Relaxed crystal structures

Rb2AgTaS4 (Fddd), relaxed in PBE:
{"group": "Fddd", "origin": 2, "cell": {"a": 5.99, "b": 13.973, "c": 24.123}, "sites": [["Rb", "16g", 0.125, 0.125, 0.446], ["Ag", "8a", 0.125, 0.125, 0.125], ["Ta", "8b", 0.125, 0.125, 0.625], ["S", "32h", 0.0888, 0.277, 0.9304]]}

Na2BaTiSe4 (Fddd), relaxed in PBE:
{"group": "Fddd", "origin": 2, "cell": {"a": 8.397, "b": 14.664, "c": 15.33}, "sites": [["Na", "16g", 0.125, 0.125, 0.3952], ["Ba", "8a", 0.125, 0.125, 0.125], ["Ti", "8b", 0.125, 0.125, 0.625], ["Se", "32h", 0.0456, 0.2826, 0.9649]]}

Na2SrTiSe4 (Fddd), relaxed in PBE:
{"group": "Fddd", "origin": 2, "cell": {"a": 8.157, "b": 14.614, "c": 14.983}, "sites": [["Na", "16g", 0.125, 0.125, 0.3902], ["Sr", "8a", 0.125, 0.125, 0.125], ["Ti", "8b", 0.125, 0.125, 0.625], ["Se", "32h", 0.052, 0.2841, 0.9679]]}

Li2BaTiSe4 (Fddd), relaxed in PBE:
{"group": "Fddd", "origin": 2, "cell": {"a": 8.469, "b": 13.915, "c": 14.79}, "sites": [["Li", "16g", 0.125, 0.125, 0.4062], ["Ba", "8a", 0.125, 0.125, 0.125], ["Ti", "8b", 0.125, 0.125, 0.625], ["Se", "32h", 0.0409, 0.2771, 0.9668]]}

Li2SrTiSe4 (Fddd), relaxed in PBE:
{"group": "Fddd", "origin": 2, "cell": {"a": 8.271, "b": 13.695, "c": 14.357}, "sites": [["Li", "16g", 0.125, 0.125, 0.3996], ["Sr", "8a", 0.125, 0.125, 0.125], ["Ti", "8b", 0.125, 0.125, 0.625], ["Se", "32h", 0.0458, 0.2769, 0.9703]]}

K2BaTiSe4 (Fddd), relaxed in PBE:
{"group": "Fddd", "origin": 2, "cell": {"a": 8.242, "b": 16.292, "c": 16.208}, "sites": [["K", "16g", 0.125, 0.125, 0.383], ["Ba", "8a", 0.125, 0.125, 0.125], ["Ti", "8b", 0.125, 0.125, 0.625], ["Se", "32h", 0.0517, 0.2941, 0.9618]]}

Cs2LiVS4 (Fddd), relaxed in PBE:
{"group": "Fddd", "origin": 2, "cell": {"a": 5.814, "b": 14.053, "c": 24.991}, "sites": [["Cs", "16g", 0.125, 0.125, 0.4488], ["V", "8a", 0.125, 0.125, 0.125], ["Li", "8b", 0.125, 0.125, 0.625], ["S", "32h", 0.1565, 0.286, 0.924]]}

K2MgTiSe4 (Fddd), relaxed in PBE:
{"group": "Fddd", "origin": 2, "cell": {"a": 6.13, "b": 13.909, "c": 24.588}, "sites": [["K", "16g", 0.125, 0.125, 0.4431], ["Ti", "8a", 0.125, 0.125, 0.125], ["Mg", "8b", 0.125, 0.125, 0.625], ["Se", "32h", 0.1445, 0.2733, 0.9299]]}
